Relaxed structures: Fm-3m Tl2PtCl6(100) on P42/mnm SnO2(100)

2 cells of Tl2PtCl6(100) on 6 of SnO2(100), with [010] along [010]; the film is strained by −0.9% and −2.0% in the plane and +1.7% along its normal. The learned potential PET-MAD placed the film on the substrate, for up to three pairs of terminations. DFT then relaxed up to 6 Å on each side of the interface, with the rest of the substrate held and the rest of the film rigid, and the same atoms of each slab alone.

The interface (48 Cl, 96 O, 8 Pt, 48 Sn and 16 Tl atoms), relaxed in r2SCAN+rVV10:
216
Lattice="0 9.5039 0 -9.6145 0 0 0 0 53.76" pbc="T T F"
O -6.41 1.725 6.517
O -3.206 1.725 6.517
O -0.001 1.725 6.517
O -6.41 6.477 6.517
O -3.206 6.477 6.517
O -0.001 6.477 6.517
Sn -8.013 2.321 7.551
Sn -4.808 2.321 7.551
Sn -1.603 2.321 7.551
Sn -8.013 7.073 7.551
Sn -4.808 7.073 7.551
Sn -1.603 7.073 7.551
O -6.41 3.425 8.411
O -3.205 3.425 8.411
O 0 3.425 8.411
O -6.41 8.177 8.411
O -3.205 8.177 8.411
O 0 8.177 8.411
O -8.013 0.973 9.068
O -4.809 0.973 9.068
O -1.604 0.973 9.068
O -8.013 5.725 9.068
O -4.809 5.725 9.068
O -1.604 5.725 9.068
Sn -6.411 0.005 9.953
Sn -3.206 0.005 9.953
Sn -0.001 0.005 9.953
Sn -6.411 4.757 9.953
Sn -3.206 4.757 9.953
Sn -0.001 4.757 9.953
O -8.013 3.822 10.861
O -4.809 3.822 10.861
O -1.604 3.822 10.861
O -8.013 8.574 10.861
O -4.809 8.574 10.861
O -1.604 8.574 10.861
O -6.41 1.451 11.412
O -3.205 1.451 11.412
O 0 1.451 11.412
O -6.41 6.203 11.412
O -3.205 6.203 11.412
O 0 6.203 11.412
Sn -8.012 2.376 12.325
Sn -4.807 2.376 12.325
Sn -1.602 2.376 12.325
Sn -8.012 7.128 12.325
Sn -4.807 7.128 12.325
Sn -1.602 7.128 12.325
O -6.41 3.3 13.248
O -3.205 3.3 13.248
O 0 3.3 13.248
O -6.41 8.052 13.248
O -3.205 8.052 13.248
O 0 8.052 13.248
O -8.012 0.923 13.777
O -4.807 0.923 13.777
O -1.602 0.923 13.777
O -8.012 5.676 13.777
O -4.807 5.676 13.777
O -1.602 5.676 13.777
Sn -6.41 0 14.701
Sn -3.205 0 14.701
Sn 0 0 14.701
Sn -6.41 4.752 14.701
Sn -3.205 4.752 14.701
Sn 0 4.752 14.701
O -8.012 3.828 15.624
O -4.807 3.828 15.624
O -1.602 3.828 15.624
O -8.012 8.58 15.624
O -4.807 8.58 15.624
O -1.602 8.58 15.624
O -6.41 1.452 16.153
O -3.205 1.452 16.153
O 0 1.452 16.153
O -6.41 6.204 16.153
O -3.205 6.204 16.153
O 0 6.204 16.153
Sn -8.012 2.376 17.077
Sn -4.807 2.376 17.077
Sn -1.602 2.376 17.077
Sn -8.012 7.128 17.077
Sn -4.807 7.128 17.077
Sn -1.602 7.128 17.077
O -6.41 3.3 18
O -3.205 3.3 18
O 0 3.3 18
O -6.41 8.052 18
O -3.205 8.052 18
O 0 8.052 18
O -8.012 0.923 18.529
O -4.807 0.923 18.529
O -1.602 0.923 18.529
O -8.012 5.676 18.529
O -4.807 5.676 18.529
O -1.602 5.676 18.529
Sn -6.41 0 19.453
Sn -3.205 0 19.453
Sn 0 0 19.453
Sn -6.41 4.752 19.453
Sn -3.205 4.752 19.453
Sn 0 4.752 19.453
O -8.011 3.821 20.363
O -4.808 3.82 20.364
O -1.602 3.824 20.364
O -8.011 8.575 20.363
O -4.806 8.576 20.367
O -1.605 8.572 20.363
O -9.612 1.437 20.925
O -6.41 1.437 20.923
O -3.206 1.444 20.916
O -6.406 6.195 20.921
O -3.207 6.19 20.928
O -0.003 6.193 20.919
Sn -8.009 2.378 21.825
Sn -4.806 2.375 21.83
Sn -1.604 2.385 21.825
Sn -8.012 7.135 21.823
Sn -4.808 7.138 21.832
Sn -1.605 7.127 21.828
O -9.607 3.35 22.705
O -6.409 3.354 22.704
O -3.208 3.362 22.703
O -6.41 8.107 22.715
O -3.202 8.102 22.722
O -0.007 8.113 22.691
O -8.019 5.794 23.349
O -1.613 1.041 23.351
O -8.005 1.071 23.403
O -4.813 1.051 23.384
O -4.801 5.809 23.383
O -1.594 5.822 23.407
Sn -9.608 4.676 24.236
Sn -6.412 4.708 24.201
Sn -3.191 4.692 24.236
Sn -3.214 9.445 24.236
Sn -0.005 9.462 24.192
Sn -6.417 9.429 24.26
O -1.595 3.974 25.191
O -4.813 4.061 25.237
O -8.049 8.738 25.196
O -7.991 4.121 25.274
O -4.807 8.821 25.266
O -1.591 8.888 25.283
Cl -2.64 6.076 27.522
Cl -7.426 1.326 27.567
Tl -0.2 8.381 27.86
Tl -5.065 3.642 27.977
Pt -7.436 1.281 29.909
Cl -0.147 1.291 29.904
Cl -2.645 3.72 29.907
Pt -2.633 6.047 29.87
Cl -0.306 6.009 29.893
Cl -4.957 6.079 29.914
Cl -2.6 8.371 29.897
Cl -7.443 8.46 29.914
Cl -5.111 1.252 29.967
Cl -7.436 3.607 29.977
Cl -7.459 1.257 32.237
Cl -2.623 6.04 32.197
Tl -5.037 3.658 32.415
Tl -0.232 3.653 32.371
Tl -5.035 8.406 32.377
Tl -0.23 8.408 32.39
Cl -2.628 1.282 32.527
Cl -7.44 6.037 32.527
Cl -0.307 1.215 34.853
Cl -4.957 1.338 34.85
Pt -2.632 1.283 34.851
Cl -2.571 3.607 34.85
Cl -7.5 3.712 34.851
Pt -7.439 6.035 34.851
Cl -5.115 5.967 34.853
Cl -0.15 6.09 34.85
Cl -7.378 8.359 34.85
Cl -2.693 8.464 34.851
Cl -2.635 1.284 37.181
Cl -7.443 6.036 37.181
Tl -5.039 3.659 37.317
Tl -0.234 3.66 37.312
Tl -5.042 8.412 37.312
Tl -0.232 8.411 37.317
Cl -7.441 1.285 37.451
Cl -2.633 6.037 37.451
Cl -5.115 1.215 39.782
Pt -7.439 1.283 39.78
Cl -0.15 1.338 39.779
Cl -7.378 3.607 39.779
Cl -2.693 3.712 39.78
Pt -2.632 6.035 39.78
Cl -0.307 5.967 39.782
Cl -4.957 6.09 39.779
Cl -2.571 8.359 39.779
Cl -7.5 8.464 39.78
Cl -7.443 1.281 42.115
Cl -2.635 6.033 42.115
Tl -0.231 3.657 42.239
Tl -5.038 8.409 42.239
Tl -5.038 3.662 42.281
Tl -0.231 8.414 42.281
Cl -2.638 1.286 42.428
Cl -7.445 6.038 42.428
Cl -4.967 1.276 44.749
Cl -0.305 1.267 44.743
Cl -7.446 3.701 44.745
Cl -5.113 6.019 44.743
Cl -0.16 6.028 44.749
Cl -2.639 8.453 44.745
Pt -2.636 1.279 44.767
Cl -2.628 3.612 44.759
Pt -7.443 6.031 44.767
Cl -7.436 8.364 44.759
Tl -0.222 3.652 46.792
Tl -5.029 8.404 46.792
Cl -2.639 1.275 47.103
Cl -7.446 6.027 47.103

The strained slab of Fm-3m Tl2PtCl6(100) alone (48 Cl, 8 Pt and 16 Tl atoms), relaxed in r2SCAN+rVV10:
72
Lattice="0 9.5039 0 -9.6145 0 0 0 0 33.6" pbc="T T F"
Cl -7.443 1.273 7.032
Cl -2.636 6.027 7.032
Tl -5.036 3.654 7.384
Tl -0.229 8.405 7.384
Pt -7.444 1.277 9.359
Cl -5.118 1.268 9.382
Cl -0.155 1.286 9.38
Cl -7.427 3.603 9.377
Cl -2.652 3.704 9.385
Cl -4.962 6.039 9.38
Pt -2.636 6.03 9.359
Cl -0.31 6.021 9.383
Cl -2.62 8.355 9.378
Cl -7.461 8.456 9.385
Cl -7.445 1.28 11.694
Cl -2.636 6.032 11.694
Tl -0.23 3.657 11.85
Tl -5.041 3.655 11.885
Tl -5.038 8.409 11.85
Tl -0.233 8.407 11.886
Cl -2.633 1.281 12.01
Cl -7.441 6.033 12.01
Cl -0.309 1.214 14.339
Cl -4.959 1.337 14.336
Pt -2.634 1.282 14.337
Cl -2.573 3.606 14.336
Cl -7.502 3.711 14.337
Pt -7.441 6.034 14.337
Cl -5.116 5.966 14.339
Cl -0.152 6.089 14.336
Cl -7.38 8.358 14.336
Cl -2.695 8.463 14.337
Cl -2.637 1.283 16.667
Cl -7.444 6.035 16.667
Tl -5.041 3.658 16.803
Tl -0.236 3.659 16.798
Tl -5.044 8.411 16.798
Tl -0.234 8.41 16.803
Cl -7.443 1.284 16.937
Cl -2.635 6.036 16.937
Cl -5.116 1.214 19.268
Pt -7.441 1.282 19.266
Cl -0.152 1.337 19.265
Cl -7.38 3.606 19.265
Cl -2.695 3.711 19.266
Pt -2.634 6.034 19.266
Cl -0.309 5.966 19.268
Cl -4.959 6.089 19.265
Cl -2.573 8.358 19.265
Cl -7.502 8.463 19.266
Cl -7.444 1.28 21.601
Cl -2.637 6.032 21.601
Tl -0.233 3.655 21.724
Tl -5.04 8.407 21.724
Tl -5.04 3.661 21.767
Tl -0.233 8.413 21.767
Cl -2.639 1.285 21.913
Cl -7.447 6.037 21.913
Cl -4.969 1.275 24.235
Cl -0.307 1.266 24.228
Cl -2.63 3.611 24.245
Cl -7.448 3.7 24.23
Cl -5.114 6.018 24.228
Cl -0.162 6.027 24.235
Cl -7.437 8.362 24.245
Cl -2.641 8.452 24.23
Pt -2.638 1.278 24.253
Pt -7.445 6.03 24.253
Tl -0.224 3.651 26.278
Tl -5.031 8.403 26.278
Cl -2.64 1.274 26.589
Cl -7.448 6.026 26.589
